Relaxed surfaces of MgSc5Ir8Ge2Rb2 (I4/mmm)

Miller indices refer to the conventional cell with roughly a = 4.4 Å, c = 35.8 Å. A slab's termination, or an adsorbate's site, needn't be the most stable one. Unless it was free, the lattice is the bulk crystal's, which may come from another functional.

A (001) slab (2 Ge, 8 Ir, 1 Mg, 2 Rb and 5 Sc atoms), relaxed in r2SCAN+rVV10:
18
Lattice="4.4058 0 0 0 4.4058 0 0 0 31.1822" pbc="T T F"
Rb 0 0 7.862
Ge 2.203 2.203 9.459
Ir 2.203 0 10.638
Ir 0 2.203 10.638
Sc 0 0 12.256
Sc 2.203 2.203 12.398
Ir 2.203 0 13.962
Ir 0 2.203 13.962
Sc 0 0 15.591
Mg 2.203 2.203 15.591
Ir 2.203 0 17.22
Ir 0 2.203 17.22
Sc 2.203 2.203 18.784
Sc 0 0 18.926
Ir 2.203 0 20.544
Ir 0 2.203 20.544
Ge 2.203 2.203 21.723
Rb 0 0 23.32

A (101) slab (6 Ge, 24 Ir, 3 Mg, 6 Rb and 15 Sc atoms), relaxed in r2SCAN+rVV10 with the first 18 atoms held:
54
Lattice="4.4058 0 0 -2.2029 17.8732 0 0 0 28.5274" pbc="T T F"
Rb 0 9.476 12.322
Ir 2.203 12.152 12.655
Sc 0 13.756 12.854
Ir 2.203 15.445 13.064
Sc 0 17.059 13.264
Ir 0 0.799 13.464
Sc 2.203 2.488 13.674
Ir 0 4.092 13.873
Rb 2.203 6.768 14.206
Ge 2.203 10.707 14.695
Ir 0 11.881 14.841
Sc 2.203 13.626 15.057
Ir 0 15.174 15.25
Mg 2.203 16.787 15.45
Ir 2.203 0.527 15.65
Sc 0 2.075 15.843
Ir 2.203 3.82 16.059
Ge 0 4.994 16.205
Rb 0 10.827 7.306
Sc 0 14.471 8.384
Ir 2.203 13.031 8.506
Ir 2.203 16.04 8.742
Sc 0 17.632 8.795
Ir 0 1.317 9.134
Rb 2.203 6.843 9.147
Sc 2.203 2.933 9.165
Ir 0 4.301 9.652
Ge 2.203 11.324 10.264
Ir 0 12.512 10.481
Sc 2.203 14.244 10.698
Ir 0 15.778 10.885
Mg 2.203 17.342 11.068
Ir 2.203 1.03 11.273
Sc 0 2.562 11.466
Ir 2.203 4.29 11.679
Ge 0 5.496 11.786
Rb 0 8.953 16.816
Ir 2.203 11.705 17.005
Sc 0 13.269 17.228
Ir 2.203 14.899 17.443
Sc 0 16.505 17.609
Ir 0 0.228 17.837
Sc 2.203 1.865 18.029
Ir 0 3.436 18.201
Rb 2.203 6.285 19.038
Ir 0 11.493 19.048
Ge 2.203 10.426 19.2
Ir 0 14.746 19.512
Sc 2.203 13.125 19.64
Ir 0 17.707 19.885
Mg 2.203 16.176 20.057
Ir 2.203 3.071 20.246
Sc 0 1.338 20.409
Ge 0 4.032 20.663

A (100) slab (10 Ge, 40 Ir, 5 Mg, 10 Rb and 25 Sc atoms), relaxed in r2SCAN+rVV10:
90
Lattice="4.4058 0 0 0 35.4738 0 0 0 24.7116" pbc="T T F"
Rb 2.203 7.075 7.267
Rb 2.203 28.399 7.267
Sc 2.203 14.666 7.73
Mg 2.203 17.737 7.677
Sc 2.203 20.808 7.73
Sc 2.203 0 7.785
Sc 2.203 3.191 7.8
Ge 2.203 11.94 7.82
Ge 2.203 23.534 7.82
Sc 2.203 32.282 7.8
Ir 0 1.593 7.963
Ir 0 16.264 8.039
Ir 0 19.21 8.039
Ir 0 33.881 7.963
Ir 0 4.6 8.145
Ir 0 12.979 8.101
Ir 0 22.495 8.101
Ir 0 30.874 8.145
Rb 0 10.168 9.996
Rb 0 25.306 9.996
Mg 0 0 10.102
Ir 2.203 1.552 10.118
Sc 0 3.081 10.144
Ge 0 6.039 10.116
Sc 0 14.504 10.142
Ir 2.203 16.146 10.121
Ir 2.203 19.328 10.121
Sc 0 20.97 10.142
Ge 0 29.434 10.116
Sc 0 32.393 10.144
Ir 2.203 33.922 10.118
Ir 2.203 4.832 10.159
Ir 2.203 12.944 10.161
Sc 0 17.737 10.159
Ir 2.203 22.53 10.161
Ir 2.203 30.642 10.159
Sc 2.203 0 12.356
Ir 0 1.555 12.356
Sc 2.203 3.277 12.356
Ir 0 4.868 12.356
Rb 2.203 7.612 12.356
Ge 2.203 11.719 12.356
Ir 0 12.881 12.356
Sc 2.203 14.601 12.356
Ir 0 16.157 12.356
Mg 2.203 17.737 12.356
Ir 0 19.317 12.356
Sc 2.203 20.873 12.356
Ir 0 22.593 12.356
Ge 2.203 23.755 12.356
Rb 2.203 27.862 12.356
Ir 0 30.606 12.356
Sc 2.203 32.197 12.356
Ir 0 33.919 12.356
Mg 0 0 14.609
Ir 2.203 1.552 14.594
Sc 0 3.081 14.567
Ir 2.203 4.832 14.552
Ge 0 6.039 14.596
Ir 2.203 12.944 14.551
Sc 0 14.504 14.57
Ir 2.203 16.146 14.591
Sc 0 17.737 14.552
Ir 2.203 19.328 14.591
Sc 0 20.97 14.57
Ir 2.203 22.53 14.551
Ge 0 29.434 14.596
Ir 2.203 30.642 14.552
Sc 0 32.393 14.567
Ir 2.203 33.922 14.594
Rb 0 10.168 14.716
Rb 0 25.306 14.716
Ir 0 4.6 16.567
Ir 0 12.979 16.61
Ir 0 22.495 16.61
Ir 0 30.874 16.567
Ir 0 1.593 16.749
Ir 0 16.264 16.673
Ir 0 19.21 16.673
Ir 0 33.881 16.749
Sc 2.203 0 16.927
Sc 2.203 3.191 16.912
Ge 2.203 11.94 16.891
Ge 2.203 23.534 16.891
Sc 2.203 32.282 16.912
Sc 2.203 14.666 16.981
Mg 2.203 17.737 17.034
Sc 2.203 20.808 16.981
Rb 2.203 7.075 17.444
Rb 2.203 28.399 17.444

A (103) slab (6 Ge, 24 Ir, 3 Mg, 6 Rb and 15 Sc atoms), relaxed in r2SCAN+rVV10 with the first 26 atoms held:
54
Lattice="4.4058 0 0 -2.2029 18.9281 0 0 0 31.0282" pbc="T T F"
Ir 0 8.142 12.491
Ir 2.203 15.068 12.721
Sc 2.203 9.79 13.105
Sc 0 16.662 13.315
Rb 0 4.846 13.614
Ir 0 11.252 13.65
Ir 2.203 18.177 13.879
Mg 2.203 12.775 14.218
Ir 2.203 7.373 14.556
Rb 2.203 1.776 14.821
Ir 0 14.299 14.785
Sc 0 8.888 15.12
Sc 2.203 15.76 15.33
Ir 2.203 10.482 15.714
Ir 0 17.408 15.944
Ge 2.203 5.496 16.207
Sc 0 12.006 16.282
Ge 2.203 18.516 16.357
Ir 0 6.604 16.62
Ir 2.203 13.529 16.849
Sc 2.203 8.252 17.234
Sc 0 15.124 17.444
Rb 0 3.307 17.742
Ir 0 9.713 17.778
Ir 2.203 16.639 18.008
Mg 2.203 11.237 18.346
Ge 2.203 9.011 7.945
Ir 0 9.851 8.581
Sc 2.203 11.578 8.826
Rb 0 6.443 9.258
Ir 0 12.924 9.689
Mg 2.203 14.462 9.888
Ir 2.203 9.056 10.471
Ir 0 15.736 10.757
Sc 0 10.524 11.022
Sc 2.203 17.345 11.025
Ir 2.203 12.057 11.589
Ge 0 0.973 12.037
Ge 2.203 7.1 12.017
Ir 0 18.823 11.959
Sc 0 13.564 12.183
Ir 2.203 6.085 18.555
Ir 0 12.692 18.893
Rb 2.203 0.142 19.102
Sc 0 7.332 19.359
Sc 2.203 14.126 19.432
Ir 2.203 8.925 19.769
Ir 0 15.738 20.052
Sc 0 10.371 20.462
Ge 2.203 16.831 20.533
Ir 2.203 11.912 20.911
Sc 0 13.339 21.641
Ir 2.203 14.771 21.854
Rb 0 16.755 23.431

A (217) slab (12 Ge, 48 Ir, 6 Mg, 12 Rb and 30 Sc atoms), relaxed in r2SCAN+rVV10 with the first 47 atoms held:
108
Lattice="9.8516 0 0 0.9852 19.0304 0 0 0 28.6652" pbc="T T F"
Ge 3.941 12.136 12.113
Ir 9.852 3.84 12.167
Sc 0.985 9.17 12.209
Ir 6.896 0.39 12.451
Mg 7.881 5.712 12.496
Ir 8.866 11.034 12.541
Rb 6.896 13.905 12.482
Rb 9.852 16.55 12.511
Sc 4.926 2.254 12.784
Ir 5.911 7.584 12.825
Ge 2.955 18.318 12.88
Ir 2.955 4.197 13.085
Sc 3.941 9.395 13.178
Ir 9.852 0.747 13.37
Sc 0.985 6.069 13.414
Ir 1.97 11.391 13.459
Sc 7.881 2.743 13.651
Ir 8.866 7.941 13.743
Ge 9.852 12.85 13.949
Ir 5.911 4.554 14.004
Sc 6.896 9.884 14.045
Ir 2.955 1.104 14.288
Mg 3.941 6.426 14.333
Rb 2.955 14.619 14.318
Rb 5.911 17.264 14.347
Ir 4.926 11.748 14.377
Sc 0.985 2.968 14.62
Ge 7.881 0.002 14.716
Ir 1.97 8.298 14.662
Ir 8.866 4.911 14.922
Sc 9.852 10.109 15.015
Ir 5.911 1.461 15.206
Sc 6.896 6.783 15.251
Ir 7.881 12.105 15.296
Sc 3.941 3.457 15.487
Ir 4.926 8.655 15.58
Ir 1.97 5.268 15.84
Ge 5.911 13.564 15.785
Sc 2.955 10.598 15.881
Ir 8.866 1.818 16.124
Mg 9.852 7.14 16.169
Ir 0.985 12.462 16.214
Rb 8.866 15.333 16.155
Rb 1.97 17.978 16.183
Sc 6.896 3.682 16.457
Ir 7.881 9.012 16.498
Ge 3.941 0.716 16.553
Ir 4.052 9.144 8.383
Ge 1.979 10.388 8.416
Sc 8.715 7.725 8.51
Rb 5.108 12.242 8.453
Mg 5.976 4.27 8.7
Ir 6.82 9.341 9.101
Ir 4.131 6.045 9.316
Sc 2.108 7.756 9.37
Rb 4.065 16.842 9.394
Sc 8.866 4.627 9.841
Ir 9.931 9.733 9.761
Ir 6.97 6.432 9.917
Sc 5.515 1.315 9.96
Ge 7.935 11.24 10.225
Ir 4.106 3.359 10.314
Rb 0.984 13.099 10.438
Sc 4.938 8.287 10.528
Mg 1.98 4.958 10.586
Ir 3.041 10.263 10.75
Ir 1.98 18.939 10.812
Ir 9.865 6.841 10.891
Sc 8.794 1.431 10.968
Ge 7.007 17.683 11
Ir 6.943 3.391 11.159
Sc 7.891 8.618 11.358
Sc 2.045 2.036 11.551
Sc 4.993 5.35 11.634
Ir 5.906 10.666 11.662
Ir 5.112 19.015 11.691
Ir 2.906 7.187 11.916
Ir 4.968 5.68 16.75
Sc 5.807 10.713 16.846
Ir 1.983 2.234 17.019
Sc 2.888 7.551 17
Ir 3.881 12.791 17.136
Sc 9.839 4.302 17.344
Ir 0.966 9.494 17.449
Ge 2 14.185 17.566
Ir 7.852 6.052 17.722
Sc 8.825 11.384 17.72
Ir 4.836 2.602 17.9
Mg 5.867 7.9 18.028
Ir 6.444 12.725 18.011
Sc 2.964 4.627 18.175
Rb 7.868 18.783 18.24
Ir 3.806 9.611 18.393
Ge 9.781 1.687 18.459
Ir 0.982 6.466 18.679
Sc 2.198 11.491 18.711
Ir 7.795 3.188 18.894
Sc 8.982 8.386 19.004
Ir 6.903 10.158 19.078
Ir 3.574 7.039 19.34
Sc 5.697 5.212 19.454
Ir 1.075 3.547 19.568
Rb 2.78 0.439 20.104
Ge 5.929 2.498 20.212
Sc 8.891 5.329 20.158
Ir 7.103 7.25 20.217
Ir 3.772 3.545 20.266
Rb 4.724 9.168 21.73

A (102) slab (12 Ge, 48 Ir, 6 Mg, 12 Rb and 30 Sc atoms), relaxed in r2SCAN+rVV10 with the first 61 atoms held:
108
Lattice="4.4058 0 0 0 36.5518 0 0 0 32.0465" pbc="T T F"
Ir 2.203 10.291 12.511
Ir 2.203 28.567 12.511
Ir 0 2.143 12.757
Ir 0 20.419 12.757
Sc 0 11.86 12.901
Sc 0 30.274 12.935
Ge 2.203 21.566 13.042
Ir 2.203 13.512 13.311
Ir 2.203 31.788 13.311
Rb 2.203 4.76 13.407
Sc 0 15.09 13.703
Mg 0 33.365 13.703
Rb 2.203 25.419 13.999
Ir 2.203 16.667 14.095
Ir 2.203 34.943 14.095
Ge 2.203 8.613 14.364
Sc 0 18.319 14.505
Sc 0 36.457 14.471
Ir 0 9.76 14.649
Ir 0 28.036 14.649
Ir 2.203 1.612 14.895
Ir 2.203 19.888 14.895
Sc 2.203 29.605 15.038
Sc 2.203 11.467 15.073
Ge 0 2.759 15.18
Ir 0 12.981 15.449
Ir 0 31.257 15.449
Rb 0 22.505 15.545
Mg 2.203 14.559 15.841
Sc 2.203 32.834 15.841
Rb 0 6.612 16.137
Ir 0 16.136 16.233
Ir 0 34.412 16.233
Ge 0 26.358 16.502
Sc 2.203 17.65 16.609
Sc 2.203 36.064 16.643
Ir 2.203 9.229 16.787
Ir 2.203 27.505 16.787
Ir 0 1.081 17.033
Ir 0 19.357 17.033
Sc 0 10.798 17.176
Sc 0 29.212 17.211
Ge 2.203 20.504 17.318
Ir 2.203 12.45 17.587
Ir 2.203 30.726 17.587
Rb 2.203 3.698 17.683
Sc 0 14.027 17.979
Mg 0 32.303 17.979
Rb 2.203 24.357 18.274
Ir 2.203 15.605 18.371
Ir 2.203 33.881 18.371
Ge 2.203 7.551 18.64
Sc 0 35.395 18.747
Sc 0 17.257 18.781
Ir 0 8.698 18.925
Ir 0 26.974 18.925
Ir 2.203 0.55 19.17
Ir 2.203 18.826 19.17
Sc 2.203 10.405 19.349
Sc 2.203 28.543 19.314
Ge 0 1.697 19.455
Ge 0 28.917 7.9
Ir 2.203 29.825 8.435
Sc 0 31.569 8.481
Ir 2.203 33.006 9.187
Mg 0 34.557 9.213
Rb 2.203 26.499 9.489
Ir 2.203 35.923 9.93
Sc 0 1.007 10.003
Ge 2.203 10.08 9.994
Ir 0 29.253 10.405
Ir 0 10.949 10.553
Sc 2.203 12.714 10.637
Ge 0 3.651 10.741
Ir 2.203 2.57 10.781
Sc 2.203 30.773 10.784
Ir 0 32.361 11.173
Rb 0 7.609 11.349
Ir 0 14.14 11.326
Mg 2.203 15.745 11.37
Sc 2.203 33.927 11.591
Ir 0 35.506 11.956
Ir 0 17.155 12.083
Sc 2.203 18.833 12.151
Ge 0 27.478 12.156
Sc 2.203 0.567 12.364
Ir 0 30.187 19.629
Ir 0 11.929 19.725
Rb 0 21.387 19.988
Mg 2.203 13.453 20.12
Sc 2.203 31.736 20.153
Ir 0 33.345 20.439
Ir 0 14.992 20.494
Ir 2.203 8.454 20.92
Sc 2.203 16.478 20.865
Sc 2.203 34.872 20.985
Ir 0 36.359 21.034
Rb 0 5.866 21.084
Ir 0 18.159 21.297
Sc 0 9.766 21.573
Ge 2.203 19.292 21.657
Ir 2.203 11.369 21.807
Sc 0 12.877 22.335
Rb 2.203 1.835 22.487
Ir 2.203 14.454 22.587
Sc 0 15.956 23.152
Ir 2.203 17.396 23.2
Rb 0 19.527 24.563

A (215) slab (12 Ge, 48 Ir, 6 Mg, 12 Rb and 30 Sc atoms), relaxed in r2SCAN+rVV10 with the first 41 atoms held:
108
Lattice="9.8516 0 0 -4.9258 18.4082 0 0 0 27.2117" pbc="T T F"
Ge 1.97 9.594 11.492
Ir 2.955 16.544 11.606
Ir 0.985 1.597 11.668
Ir 3.941 4.994 11.747
Ir 6.896 8.454 11.808
Rb 4.926 11.317 12.036
Sc 5.911 0.094 12.085
Sc 8.866 3.427 12.182
Sc 1.97 6.76 12.279
Rb -1.97 13.946 12.328
Ir 3.941 1.861 12.617
Ir -3.941 16.808 12.556
Ir 6.896 5.257 12.696
Ir 0 8.718 12.758
Ge 0.985 15.669 12.872
Sc 8.866 0.221 13.072
Mg 1.97 3.691 13.131
Sc 4.926 7.161 13.19
Ge -1.97 10.121 13.39
Ir -0.985 17.072 13.505
Ir 6.896 2.124 13.566
Ir 0 5.521 13.645
Ir 2.955 8.982 13.707
Rb 0.985 11.844 13.934
Sc 1.97 0.621 13.984
Sc 4.926 3.954 14.08
Sc 7.881 7.287 14.177
Rb 3.941 14.473 14.227
Ir 0 2.388 14.516
Ir 1.97 17.335 14.454
Ir 2.955 5.784 14.595
Ir 5.911 9.245 14.656
Ge -2.955 16.196 14.771
Sc 4.926 0.748 14.971
Mg 7.881 4.218 15.03
Sc 0.985 7.688 15.089
Ge 3.941 10.648 15.289
Ir 4.926 17.599 15.403
Ir 2.955 2.651 15.465
Ir 5.911 6.048 15.544
Ir -0.985 9.509 15.605
Rb 2.864 8.883 7.234
Rb 6.045 13.757 7.307
Ir 5.635 6.348 7.985
Ir 2.228 3.903 8.215
Sc -1.38 17.526 8.297
Sc 6.797 2.404 8.385
Sc 0.112 5.612 8.399
Ir 2.242 1.167 8.8
Ir 4.951 4.077 8.849
Ir 7.913 7.223 9.035
Ge -0.993 14.771 9.097
Mg 0.027 2.666 9.238
Ge 5.694 8.501 9.193
Ir 4.254 15.93 9.155
Sc 3.117 6.146 9.334
Sc 1.985 17.486 9.298
Ir 4.987 0.979 9.678
Rb -1.071 10.456 9.732
Ir 7.957 4.378 9.769
Ir -2.96 15.978 9.794
Sc -4.767 18.155 9.855
Ir 1.019 7.72 9.975
Rb 2.048 13.496 9.964
Sc 3.039 2.934 10.409
Sc 5.971 6.075 10.439
Ir 7.913 1.298 10.611
Ir -0.04 16.353 10.651
Ir 1.009 4.722 10.77
Ir 4 8.224 10.947
Mg 5.953 3.11 11.211
Ge 4.93 15.02 11.233
Sc -1.995 18.143 11.176
Sc -0.965 6.603 11.312
Sc 7.848 1.253 15.896
Sc 0.966 4.501 16
Sc 3.926 7.792 16.078
Rb -3.01 12.398 16.066
Ir -2.055 17.949 16.338
Ir 5.908 3.013 16.441
Rb -0.011 15.083 16.403
Ir -0.958 6.337 16.547
Ir 1.934 9.675 16.695
Sc 0.93 1.396 16.766
Ge 2.904 16.919 16.755
Mg 3.84 4.825 16.942
Sc 6.872 8.116 16.939
Ge 0.004 11.039 17.332
Ir 0.907 18.385 17.385
Ir 8.837 3.267 17.502
Ir 1.904 6.64 17.513
Ir 4.881 9.867 17.45
Sc 3.929 1.917 17.895
Sc 6.946 5.098 17.927
Ir 8.759 0.36 18.085
Sc -0.132 8.368 18.077
Ir 1.816 3.46 18.239
Ir -2.116 10.092 18.227
Ir 4.943 6.852 18.464
Rb 2.984 12.455 18.533
Ge -1.018 17.653 18.642
Rb -4.126 16.029 18.668
Ir 1.952 0.664 18.901
Sc 6.904 2.076 18.896
Mg 0.108 5.283 18.904
Sc 3.091 8.544 18.89
Ir 5.005 3.968 19.058
Ge 5.989 8.856 19.47

A (101) slab (12 Ge, 48 Ir, 6 Mg, 12 Rb and 30 Sc atoms), relaxed in r2SCAN+rVV10:
108
Lattice="4.4058 0 0 0 35.7464 0 0 0 29.0166" pbc="T T F"
Mg 0 0.012 8.011
Sc 0 3.234 8.291
Sc 2.203 21.32 8.26
Ir 2.203 1.637 8.423
Ir 0 19.688 8.405
Rb 0 10.521 8.505
Rb 2.203 28.534 8.574
Ge 0 5.942 8.731
Ge 2.203 24.045 8.704
Ir 2.203 4.912 8.929
Ir 0 23.017 8.902
Sc 0 14.423 9.509
Sc 2.203 32.42 9.61
Ir 2.203 12.963 9.662
Ir 0 30.986 9.774
Ir 2.203 15.971 9.865
Sc 0 17.666 9.918
Ir 0 33.92 9.992
Ir 2.203 19.291 10.225
Sc 2.203 35.522 10.188
Ir 0 1.384 10.436
Sc 0 21.019 10.556
Sc 2.203 3.022 10.675
Ir 2.203 22.603 10.821
Ir 0 4.574 10.891
Rb 2.203 7.377 11.088
Rb 0 25.379 11.109
Ge 2.203 11.281 11.416
Ge 0 29.264 11.495
Ir 0 12.497 11.586
Ir 2.203 30.465 11.711
Sc 2.203 14.252 11.829
Ir 0 15.778 12.012
Sc 0 32.159 12.009
Mg 2.203 17.377 12.161
Ir 2.203 33.653 12.23
Ir 0 18.932 12.411
Mg 0 35.23 12.393
Ir 2.203 1.046 12.641
Sc 2.203 20.52 12.634
Sc 0 2.613 12.833
Ir 0 22.27 13.024
Ir 2.203 4.33 13.124
Ge 2.203 23.441 13.146
Ge 0 5.51 13.186
Rb 0 9.489 13.425
Rb 2.203 27.393 13.451
Ir 2.203 12.19 13.756
Ir 0 30.083 13.869
Sc 0 13.784 13.964
Ir 2.203 15.493 14.215
Sc 2.203 31.657 14.162
Sc 0 17.067 14.388
Ir 0 33.352 14.439
Ir 2.203 18.639 14.577
Sc 2.203 34.924 14.629
Ir 0 0.751 14.801
Sc 0 20.334 14.855
Sc 2.203 2.46 15.052
Ir 2.203 21.907 15.147
Ir 0 4.055 15.261
Rb 2.203 6.755 15.592
Rb 0 24.598 15.566
Ge 2.203 10.734 15.831
Ir 0 11.914 15.893
Ge 0 28.55 15.871
Ir 2.203 29.72 15.993
Sc 2.203 13.631 16.183
Ir 0 15.198 16.375
Sc 0 31.47 16.383
Mg 2.203 16.76 16.623
Ir 2.203 33.058 16.606
Ir 0 18.337 16.787
Mg 0 34.613 16.856
Ir 2.203 0.466 17.004
Sc 2.203 19.831 17.008
Sc 0 1.992 17.188
Ir 0 21.525 17.305
Ir 2.203 3.747 17.43
Ge 2.203 22.727 17.522
Ge 0 4.964 17.6
Rb 0 8.867 17.929
Rb 2.203 26.611 17.907
Ir 2.203 11.67 18.126
Ir 0 29.387 18.195
Sc 0 13.222 18.341
Sc 2.203 30.971 18.461
Ir 2.203 14.86 18.58
Sc 0 16.468 18.829
Ir 0 32.699 18.791
Ir 2.203 18.07 19.025
Sc 2.203 34.324 19.099
Ir 0 0.273 19.151
Ir 2.203 21.005 19.243
Ir 0 3.281 19.354
Sc 0 19.57 19.406
Sc 2.203 1.821 19.508
Ir 0 11.332 20.088
Ir 2.203 28.973 20.114
Ge 2.203 10.302 20.286
Ge 0 27.946 20.313
Rb 0 23.457 20.442
Rb 2.203 5.723 20.512
Ir 0 14.607 20.593
Ir 2.203 32.302 20.612
Sc 2.203 13.01 20.725
Sc 0 30.671 20.756
Mg 2.203 16.232 21.005

A (114) slab (8 Ge, 32 Ir, 4 Mg, 8 Rb and 20 Sc atoms), relaxed in r2SCAN+rVV10 with the first 28 atoms held:
72
Lattice="6.2307 0 0 3.1154 18.7995 0 0 0 27.4882" pbc="T T F"
Ge 3.115 10.954 11.798
Ir 4.673 15.717 11.82
Ir 7.788 15.717 11.82
Sc 3.115 1.973 11.945
Sc 6.231 2.107 11.992
Sc 6.231 13.595 12.726
Sc 3.115 13.729 12.773
Ge 3.115 4.748 12.92
Ir 4.673 18.785 12.898
Ir 7.788 18.785 12.898
Rb 6.231 6.177 13.422
Ir 4.673 11.554 13.66
Ir 7.788 11.554 13.66
Mg 3.115 16.734 13.829
Sc 6.231 16.734 13.829
Ir 1.558 3.116 13.998
Ir 4.673 3.116 13.998
Rb 3.115 8.493 14.235
Ge 6.231 9.922 14.737
Ir 4.673 14.684 14.759
Ir 7.788 14.684 14.759
Sc 6.231 0.941 14.884
Sc 3.115 1.074 14.931
Sc 3.115 12.562 15.665
Sc 6.231 12.696 15.712
Ir 4.673 17.752 15.837
Ir 7.788 17.752 15.837
Ge 6.231 3.715 15.859
Rb 3.115 11.4 7.66
Mg 3.115 18.772 7.924
Sc 6.231 18.493 8.098
Ir 1.75 5.033 8.519
Ir 4.481 5.033 8.519
Sc 6.231 3.114 8.829
Sc 3.115 2.938 8.981
Ge 6.231 12.058 8.998
Ir 4.529 16.764 8.999
Ir 7.933 16.764 8.999
Sc 6.231 14.868 9.706
Sc 3.115 14.651 9.756
Ir 1.544 1.013 9.873
Ir 4.687 1.013 9.873
Ge 6.231 5.782 10.053
Rb 3.115 7.395 10.295
Ir 4.664 12.632 10.719
Ir 7.797 12.632 10.719
Sc 3.115 17.812 10.938
Mg 6.231 17.777 10.915
Ir 1.609 4.097 11.075
Ir 4.622 4.097 11.075
Rb 6.231 9.506 11.219
Rb 3.115 5.149 16.467
Ir 4.722 10.589 16.573
Ir 7.739 10.589 16.573
Sc 3.115 15.701 16.698
Mg 6.231 15.663 16.749
Ir 1.529 1.989 16.94
Ir 4.702 1.989 16.94
Rb 6.231 7.363 17.415
Ge 3.115 8.941 17.665
Ir 4.602 13.749 17.701
Ir 7.86 13.749 17.701
Sc 6.231 18.532 17.961
Sc 3.115 18.68 17.954
Ge 3.115 2.554 18.64
Ir 4.613 16.599 18.575
Ir 7.848 16.599 18.575
Sc 6.231 11.961 18.656
Sc 3.115 11.699 18.771
Ir 4.891 9.817 19.142
Ir 7.571 9.817 19.142
Rb 6.231 3.266 19.966
